Relaxed surfaces of IrLiNb6 (Pm-3)

Miller indices refer to the conventional cell with roughly a = 5.2 Å. A slab's termination, or an adsorbate's site, needn't be the most stable one. Unless it was free, the lattice is the bulk crystal's, which may come from another functional.

A (111) slab (8 Ir, 8 Li and 48 Nb atoms), relaxed in r2SCAN:
64
Lattice="7.2725 0 0 0 12.5963 0 0 0 26.6559" pbc="T T F"
Li 7.257 12.592 7.243
Nb 4.166 0.439 8.313
Nb 1.889 2.446 8.318
Nb 4.771 3.401 8.306
Nb 0.598 6.752 8.302
Nb 5.599 8.73 8.304
Nb 1.166 9.719 8.316
Ir 7.269 4.213 8.981
Ir 3.641 10.486 8.984
Nb 6.244 1.529 9.646
Nb 5.479 6.41 9.648
Nb 6.467 10.948 9.645
Nb 1.819 0.129 9.65
Nb 2.82 4.652 9.657
Nb 2.622 7.819 9.655
Li 3.624 2.103 10.432
Li 0.012 8.392 10.429
Nb 0.919 2.595 11.078
Nb 5.405 4.195 11.065
Nb 0.929 5.808 11.072
Nb 4.58 8.88 11.057
Nb 1.783 10.497 11.07
Nb 4.564 12.113 11.062
Ir 0.001 0.001 11.846
Ir 3.636 6.296 11.844
Nb 2.71 0.54 12.602
Nb 5.437 2.075 12.598
Nb 2.746 3.683 12.605
Nb 6.347 6.847 12.597
Nb 1.817 8.372 12.598
Nb 6.396 9.973 12.593
Li 7.261 4.202 13.332
Li 3.647 10.493 13.324
Nb 5.472 0.025 14.058
Nb 0.926 1.559 14.053
Nb 4.513 4.723 14.063
Nb 1.819 6.324 14.058
Nb 4.562 7.848 14.059
Nb 0.89 11.013 14.051
Ir 3.635 2.098 14.81
Ir 0 8.399 14.812
Nb 6.344 2.582 15.593
Nb 1.853 4.199 15.586
Nb 6.328 5.816 15.599
Nb 2.707 8.888 15.584
Nb 5.503 10.5 15.591
Nb 2.717 12.101 15.578
Li 3.624 6.304 16.227
Li 0.012 12.593 16.223
Nb 4.664 0.57 17.01
Nb 1.817 1.97 17.006
Nb 4.442 3.747 17.011
Nb 1.014 6.876 17.001
Nb 5.43 8.286 17.008
Nb 0.816 10.044 16.999
Ir 7.267 4.209 17.672
Ir 3.639 10.483 17.675
Nb 6.743 1.66 18.343
Nb 2.471 4.976 18.34
Nb 1.747 12.249 18.338
Nb 5.31 5.965 18.352
Nb 3.038 7.943 18.354
Nb 6.137 11.294 18.35
Li 3.652 2.103 19.413

A (111) slab (4 Ir, 4 Li and 24 Nb atoms), relaxed in r2SCAN with the first 12 atoms held:
32
Lattice="7.2725 0 0 3.6362 6.2981 0 0 0 25.9236" pbc="T T F"
Nb 2.715 0.532 11.091
Nb 5.454 2.085 11.091
Nb 2.739 3.681 11.091
Ir 0 0 11.843
Nb 8.169 2.617 12.596
Nb 5.454 4.213 12.596
Nb 8.194 5.766 12.596
Li 3.636 2.099 13.328
Nb 6.376 1.582 14.06
Nb 9.987 4.731 14.06
Nb 5.454 6.284 14.06
Ir 7.272 4.199 14.812
Li 0 0 7.252
Nb 6.105 2.893 8.318
Nb 8.987 3.84 8.318
Nb 6.726 5.863 8.318
Ir 3.636 2.099 8.977
Nb 8.079 1.638 9.652
Nb 4.651 4.78 9.652
Nb 9.087 6.178 9.652
Li 7.272 4.199 10.441
Nb 4.572 0.484 15.594
Nb 1.769 2.097 15.594
Nb 4.567 3.717 15.594
Li 0 0 16.228
Nb 6.455 2.55 17.008
Nb 9.109 4.315 17.008
Nb 6.253 5.731 17.008
Ir 3.636 2.099 17.676
Nb 5.561 0.314 18.351
Nb 1.128 1.325 18.351
Nb 4.22 4.659 18.351

A (100) slab (3 Ir, 3 Li and 18 Nb atoms), relaxed in r2SCAN with the first 8 atoms held:
24
Lattice="5.1424 0 0 0 5.1424 0 0 0 28.9043" pbc="T T F"
Nb 0 2.571 12.532
Ir 0 0 13.801
Nb 2.571 1.268 13.801
Nb 2.571 3.874 13.801
Nb 0 2.571 15.069
Nb 1.268 0 16.372
Nb 3.874 0 16.372
Li 2.571 2.571 16.372
Nb 0 2.571 7.492
Ir 0 0 8.592
Nb 2.571 1.311 8.723
Nb 2.571 3.831 8.723
Nb 0 2.571 9.932
Nb 1.276 0 11.215
Nb 3.866 0 11.215
Li 2.571 2.571 11.237
Nb 0 2.571 17.689
Ir 0 0 18.839
Nb 2.571 1.285 19.002
Nb 2.571 3.857 19.002
Nb 0 2.571 20.308
Nb 1.177 0 21.284
Nb 3.965 0 21.284
Li 2.571 2.571 21.818

A (211) slab (5 Ir, 5 Li and 30 Nb atoms), relaxed in r2SCAN:
40
Lattice="7.2725 0 0 0 8.9069 0 0 0 24.2413" pbc="T T F"
Li 3.711 1.28 7.63
Nb 5.992 6.803 7.609
Nb 0.818 2.457 7.696
Nb 1.732 7.793 7.948
Nb 5.458 3.719 7.984
Ir 3.607 5.823 8.107
Nb 0.743 5.282 8.498
Nb 6.524 0.744 8.556
Nb 2.675 3.741 9.454
Nb 4.592 8.138 9.574
Nb 1.844 0.651 9.9
Ir 7.265 2.972 10.102
Nb 5.515 5.177 10.069
Li 7.246 7.406 10.074
Nb 4.549 2.195 10.432
Nb 2.685 6.708 10.568
Nb 6.352 0.751 11.564
Nb 0.886 5.187 11.59
Nb 1.852 2.174 12.021
Ir 3.636 0 12.121
Li 3.636 4.453 12.121
Nb 5.421 6.733 12.221
Nb 6.386 3.72 12.651
Nb 0.921 8.155 12.678
Nb 4.587 2.199 13.673
Nb 2.724 6.712 13.809
Ir 0.007 5.934 14.139
Li 0.027 1.5 14.167
Nb 1.758 3.73 14.172
Nb 5.429 8.256 14.341
Nb 2.68 0.769 14.668
Nb 4.598 5.166 14.787
Nb 6.53 3.625 15.743
Nb 0.749 8.163 15.686
Ir 3.665 3.084 16.134
Nb 5.54 1.114 16.294
Nb 1.815 5.187 16.257
Nb 6.455 6.45 16.545
Nb 1.281 2.104 16.632
Li 3.561 7.627 16.612

A (210) slab (10 Ir, 10 Li and 60 Nb atoms), relaxed in r2SCAN:
80
Lattice="5.1424 0 0 0 22.9975 0 0 0 26.2788" pbc="T T F"
Ir 0 0.051 7.776
Nb 0 4.918 8.143
Li 2.571 3.378 8.248
Nb 0 16.435 8.182
Li 2.571 14.944 8.29
Nb 2.571 0.365 8.515
Nb 2.571 11.727 8.547
Nb 2.571 6.233 8.608
Nb 2.571 17.791 8.62
Nb 1.336 9.14 8.711
Nb 3.806 9.14 8.711
Nb 1.329 20.668 8.758
Nb 3.814 20.668 8.758
Nb 0 2.349 9.165
Nb 0 13.885 9.178
Ir 0 6.914 9.672
Ir 0 18.431 9.723
Nb 0 11.48 10.144
Nb 0 0.05 10.356
Nb 2.571 13.197 10.638
Nb 2.571 1.694 10.777
Nb 1.283 4.568 10.79
Nb 3.859 4.568 10.79
Nb 2.571 7.485 10.836
Nb 1.285 16.093 10.809
Nb 3.858 16.093 10.809
Li 2.571 10.318 10.884
Nb 2.571 18.999 10.867
Li 2.571 21.866 10.932
Nb 0 9.151 11.453
Nb 0 20.683 11.521
Ir 0 13.774 11.904
Ir 0 2.303 11.995
Nb 0 6.884 12.567
Nb 0 18.406 12.603
Nb 2.571 2.862 13.047
Nb 2.571 14.324 12.997
Li 2.571 5.749 13.139
Nb 1.26 11.503 13.069
Nb 3.882 11.503 13.069
Li 2.571 17.248 13.139
Nb 2.571 8.637 13.231
Nb 1.26 22.993 13.209
Nb 3.882 22.993 13.209
Nb 2.571 20.172 13.282
Nb 0 4.615 13.712
Nb 0 16.09 13.676
Ir 0 9.196 14.284
Ir 0 20.723 14.375
Nb 0 2.347 14.825
Nb 0 13.813 14.758
Li 2.571 12.631 15.347
Li 2.571 1.181 15.394
Nb 2.571 4.014 15.443
Nb 2.571 15.497 15.412
Nb 1.283 6.931 15.489
Nb 3.859 6.931 15.489
Nb 2.571 9.804 15.502
Nb 1.285 18.403 15.47
Nb 3.858 18.403 15.47
Nb 2.571 21.299 15.641
Nb 0 11.449 15.923
Nb 0 0.019 16.135
Ir 0 4.585 16.606
Ir 0 16.065 16.556
Nb 0 9.15 17.114
Nb 0 20.612 17.101
Nb 1.329 13.828 17.521
Nb 3.814 13.828 17.521
Nb 1.336 2.359 17.568
Nb 3.806 2.359 17.568
Nb 2.571 5.266 17.671
Nb 2.571 16.705 17.659
Nb 2.571 22.769 17.732
Nb 2.571 11.134 17.764
Li 2.571 8.121 18.031
Li 2.571 19.552 17.988
Nb 0 6.581 18.136
Nb 0 18.061 18.097
Ir 0 11.448 18.503

A (110) slab (3 Ir, 3 Li and 18 Nb atoms), relaxed in r2SCAN with the first 8 atoms held:
24
Lattice="5.1424 0 0 0 7.2725 0 0 0 24.7919" pbc="T T F"
Li 2.571 0 11.026
Ir 0 3.636 11.026
Nb 2.571 4.533 11.923
Nb 0 6.351 11.948
Nb 1.268 1.818 12.844
Nb 3.874 1.818 12.844
Nb 0 4.558 13.741
Nb 2.571 6.376 13.766
Li 2.571 3.996 6.998
Ir 0 0.206 7.703
Nb 2.571 0.707 8.249
Nb 0 2.778 8.387
Nb 1.274 5.447 9.282
Nb 3.868 5.447 9.282
Nb 2.571 2.712 9.99
Nb 0 0.98 10.166
Ir 0 0.03 14.62
Li 2.571 3.62 14.609
Nb 0 2.73 15.639
Nb 2.571 0.935 15.717
Nb 1.295 5.412 16.357
Nb 3.847 5.412 16.357
Nb 0 0.667 17.128
Nb 2.571 2.962 17.217

A (312) slab (8 Ir, 8 Li and 48 Nb atoms), relaxed in r2SCAN:
64
Lattice="8.9069 0 0 -2.969 11.1089 0 0 0 25.1155" pbc="T T F"
Li -1.561 7.947 7.411
Nb 4.675 9.498 7.624
Nb 1.066 1.249 7.803
Nb 3.853 5.52 7.862
Ir 2.699 7.887 7.926
Nb 2.27 10.847 7.963
Nb 0.756 6.047 8.129
Nb -0.659 3.391 8.203
Nb 5.097 2.693 8.766
Nb 6.78 5.246 8.878
Nb 2.283 3.687 9.043
Li 7.43 0.857 9.084
Nb 0.753 9.181 9.129
Ir 3.083 0.834 9.171
Nb -2.33 10.13 9.427
Nb 5.195 7.315 9.472
Nb 2.195 6.462 10.193
Nb 3.689 9.359 10.218
Nb -0.733 7.527 10.366
Nb 0.749 2.018 10.473
Ir 0.016 4.725 10.547
Li 4.465 4.776 10.5
Nb 6.644 2.951 10.85
Nb 5.211 0.264 10.862
Nb 3.717 2.212 11.529
Nb -0.744 10.473 11.475
Nb 8.129 0.353 11.842
Nb 6.707 5.97 11.841
Ir 5.962 8.713 11.837
Li 1.467 8.73 11.88
Nb 2.236 4.201 12.216
Nb 3.758 6.964 12.246
Nb -0.789 3.351 12.869
Nb 0.733 6.114 12.9
Li 1.502 1.586 13.236
Ir 5.914 1.603 13.279
Nb 5.169 4.346 13.274
Nb 3.747 9.962 13.273
Nb -0.748 8.103 13.586
Nb 0.744 10.951 13.641
Nb 5.232 7.364 14.266
Nb -2.242 10.052 14.254
Li 7.411 5.54 14.616
Ir 2.953 5.59 14.569
Nb 2.22 8.298 14.642
Nb 3.702 2.788 14.75
Nb 8.187 0.957 14.898
Nb 0.774 3.854 14.922
Nb 6.681 3 15.643
Nb 5.299 0.185 15.688
Ir -0.114 9.481 15.944
Nb 2.216 1.135 15.986
Li 4.446 9.459 16.032
Nb 0.686 6.628 16.073
Nb 5.096 5.07 16.238
Nb 6.779 7.623 16.35
Nb 3.628 6.924 16.912
Nb 2.213 4.268 16.986
Ir 0.27 2.429 17.19
Nb -2.27 10.577 17.153
Nb -0.884 4.795 17.253
Nb 1.903 9.066 17.312
Nb 7.201 0.817 17.491
Li 4.53 2.369 17.705

A (221) slab (12 Ir, 12 Li and 72 Nb atoms), relaxed in r2SCAN:
96
Lattice="11.4988 0 0 -4.5995 13.7985 0 0 0 25.0879" pbc="T T F"
Nb 1.91 1.228 7.628
Ir 4.548 1.701 7.746
Nb -0.5 8.065 7.704
Li 5.906 5.837 7.941
Li 3.614 12.814 7.962
Nb -1.494 5.418 8.136
Nb -3.766 12.293 8.123
Nb 10.576 0.961 8.386
Nb 3.533 4.072 8.393
Nb 8.223 7.776 8.395
Nb 1.024 11.183 8.515
Nb 1.019 6.098 8.819
Nb -1.293 12.985 8.783
Nb 6.531 2.887 8.981
Nb 4.324 9.804 9.136
Nb 0.709 3.006 9.163
Nb -1.636 9.855 9.184
Ir 6.954 9.988 9.245
Ir 9.201 3.089 9.252
Nb 5.68 0.015 9.541
Nb 3.413 6.783 9.545
Nb 1.161 8.957 9.86
Nb 3.424 2.157 10.045
Nb 8.042 5.647 10.027
Nb 5.791 12.579 10.002
Li 1.169 0.399 10.096
Li -1.178 7.275 10.14
Nb 8.057 0.783 10.413
Nb 5.713 7.671 10.427
Nb 2.964 11.479 10.626
Nb 5.237 4.573 10.7
Nb -0.566 4.646 10.83
Nb -2.856 11.549 10.826
Ir 2.31 4.607 10.864
Ir 0.018 11.462 10.86
Nb 10.377 1.522 11.288
Nb 8.047 8.425 11.311
Li 5.775 1.91 11.649
Li 3.453 8.798 11.635
Nb 3.463 0.137 11.695
Nb 8.023 3.663 11.676
Nb 1.12 7.077 11.692
Nb 5.706 10.566 11.685
Nb 1.16 2.321 12.151
Nb -1.141 9.211 12.171
Nb 1.773 12.989 12.409
Nb 4.06 6.09 12.46
Ir 6.897 6.131 12.55
Ir 4.602 13.034 12.538
Nb -4.06 13.075 12.628
Nb -1.773 6.175 12.679
Nb 3.439 3.045 12.937
Nb 1.141 9.954 12.917
Nb 8.076 1.703 13.412
Li 10.324 3.456 13.439
Nb 1.137 5.229 13.393
Nb 5.792 8.598 13.403
Nb -1.12 12.088 13.396
Li -3.453 10.366 13.453
Nb 5.721 3.844 13.8
Nb 3.451 10.74 13.777
Ir 2.289 0.759 14.224
Ir -0.018 7.702 14.228
Nb 5.166 0.72 14.258
Nb 2.856 7.616 14.262
Nb 10.862 0.793 14.388
Nb 8.535 7.686 14.462
Nb 8.041 4.583 14.675
Nb 5.785 11.493 14.661
Li 1.178 11.89 14.948
Nb 1.176 3.209 15.043
Li 3.43 4.967 14.992
Nb 5.707 6.586 15.085
Nb 3.457 13.517 15.061
Nb -1.161 10.208 15.228
Nb -1.08 5.351 15.547
Nb -3.413 12.381 15.543
Ir 6.897 2.277 15.836
Ir 4.545 9.177 15.843
Nb 3.891 2.36 15.925
Nb 1.636 9.309 15.904
Nb 7.175 9.361 15.952
Nb 9.567 2.479 16.107
Nb 1.293 6.18 16.305
Nb -1.019 13.066 16.269
Nb -1.024 7.981 16.573
Nb 1.067 1.294 16.695
Nb 5.523 4.405 16.702
Nb 3.275 11.389 16.693
Nb 3.766 6.871 16.965
Nb 1.494 13.747 16.952
Li 7.885 6.351 17.126
Li 5.593 13.327 17.147
Ir 0.051 3.665 17.342
Nb 0.5 11.099 17.384
Nb 2.689 4.138 17.459

A (201) slab (10 Ir, 10 Li and 60 Nb atoms), relaxed in r2SCAN:
80
Lattice="10.2848 0 0 0 11.4988 0 0 0 26.2788" pbc="T T F"
Li 2.571 1.099 7.029
Nb 2.571 8.01 8.099
Nb 7.714 8.029 8.156
Nb 5.165 0.578 8.562
Nb 10.263 0.578 8.562
Nb 0.026 6.567 8.621
Nb 5.116 6.567 8.621
Ir 0.007 9.312 8.607
Ir 5.135 9.312 8.607
Nb 6.34 3.334 8.705
Nb 9.087 3.334 8.705
Nb 1.209 3.447 8.739
Nb 3.934 3.447 8.739
Nb 2.571 10.244 9.13
Nb 7.714 10.289 9.06
Li 7.714 5.711 9.618
Li 2.571 5.762 9.678
Nb 2.571 1.128 10.053
Nb 7.714 1.114 10.188
Nb 5.151 5.246 10.815
Nb 10.276 5.246 10.815
Nb 6.423 8.024 10.839
Nb 9.004 8.024 10.839
Nb 5.148 10.996 10.832
Nb 10.279 10.996 10.832
Ir 5.145 2.281 10.918
Ir 10.283 2.281 10.918
Nb 1.288 8.029 10.851
Nb 3.855 8.029 10.851
Nb 2.571 3.41 11.407
Nb 7.714 3.414 11.431
Li 7.714 10.345 11.957
Li 2.571 10.367 11.969
Nb 7.714 5.772 12.543
Nb 2.571 5.773 12.56
Nb 6.419 1.138 13.147
Nb 9.009 1.138 13.147
Nb 1.276 1.161 13.132
Nb 3.866 1.161 13.132
Nb 0.006 4.046 13.114
Nb 5.137 4.046 13.114
Ir 0 6.899 13.139
Ir 5.142 6.899 13.139
Nb 5.148 9.753 13.164
Nb 10.279 9.753 13.164
Nb 2.571 8.027 13.736
Nb 7.714 8.026 13.719
Li 7.714 3.431 14.31
Li 2.571 3.453 14.322
Nb 2.571 10.385 14.847
Nb 7.714 10.389 14.872
Ir 0.002 0.018 15.361
Ir 5.14 0.018 15.361
Nb 0.006 2.803 15.447
Nb 5.137 2.803 15.447
Nb 1.281 5.774 15.44
Nb 3.862 5.774 15.44
Nb 6.43 5.77 15.427
Nb 8.997 5.77 15.427
Nb 0.009 8.552 15.463
Nb 5.134 8.552 15.463
Nb 2.571 1.186 16.091
Nb 7.714 1.172 16.226
Li 7.714 8.036 16.601
Li 2.571 8.088 16.661
Nb 7.714 3.554 17.148
Nb 2.571 3.51 17.219
Nb 6.351 10.352 17.539
Nb 9.076 10.352 17.539
Nb 1.198 10.465 17.574
Nb 3.945 10.465 17.574
Nb 0.022 1.722 17.717
Nb 5.12 1.722 17.717
Ir 5.15 4.486 17.671
Ir 10.277 4.486 17.671
Nb 5.169 7.231 17.657
Nb 10.258 7.231 17.657
Nb 2.571 5.77 18.123
Nb 7.714 5.789 18.18
Li 7.714 1.201 19.249

A (321) slab (8 Ir, 8 Li and 48 Nb atoms), relaxed in r2SCAN with the first 24 atoms held:
64
Lattice="8.9069 0 0 2.969 11.1089 0 0 0 25.4544" pbc="T T F"
Nb 6.69 0.592 11.193
Nb 11.124 8.913 11.183
Li 4.453 2.38 11.522
Ir 8.907 2.38 11.522
Nb 5.186 5.168 11.532
Nb 6.69 10.701 11.513
Nb 2.217 4.168 11.852
Nb 9.659 6.956 11.861
Nb 8.155 4.946 12.558
Nb 6.69 7.734 12.567
Nb 2.217 1.201 12.906
Nb 3.721 6.734 12.887
Li 4.453 9.522 12.897
Ir 8.907 9.522 12.897
Nb 8.155 0.201 13.226
Nb 6.69 2.989 13.236
Nb 5.186 0.979 13.932
Nb 3.721 3.766 13.941
Nb 0.752 2.767 14.262
Li 1.484 5.554 14.271
Ir 5.938 5.554 14.271
Nb 11.124 8.342 14.28
Nb 8.155 7.342 14.601
Nb 6.69 10.13 14.61
Li 1.571 3.112 7.222
Nb 1.04 0.118 7.664
Nb 2.49 5.993 7.714
Ir 6.034 3.122 7.755
Nb 7.853 5.063 7.834
Nb 6.808 8.019 7.985
Li 10.198 10.269 8.435
Nb 5.288 5.917 8.528
Nb 3.602 8.579 8.526
Nb 8.197 1.877 8.819
Nb 9.645 7.312 8.84
Ir 5.982 10.339 8.908
Nb 5.013 1.052 9.03
Nb 3.793 3.864 9.179
Nb 9.613 4.504 9.718
Nb 2.239 1.82 9.821
Nb 6.765 3.541 10.183
Li 7.424 6.345 10.208
Ir 2.967 6.352 10.245
Nb 8.194 9.082 10.18
Nb 5.207 8.102 10.486
Nb 3.635 10.935 10.457
Nb 5.177 8.138 15.332
Nb 3.656 10.996 15.297
Li 7.409 1.595 15.514
Nb 9.614 10 15.55
Ir 2.987 1.561 15.7
Nb 8.212 4.36 15.743
Nb 3.61 6.109 15.892
Nb 5.334 3.387 16.007
Nb 2.305 4.064 16.564
Nb 9.91 6.916 16.644
Nb 6.542 6.111 16.708
Ir 2.994 8.754 16.845
Nb 5.146 0.751 16.906
Nb 0.641 1.993 17.229
Nb 5.12 10.436 17.2
Li 7.63 8.869 17.262
Nb 7.857 0.027 17.69
Nb 7.058 2.797 17.845
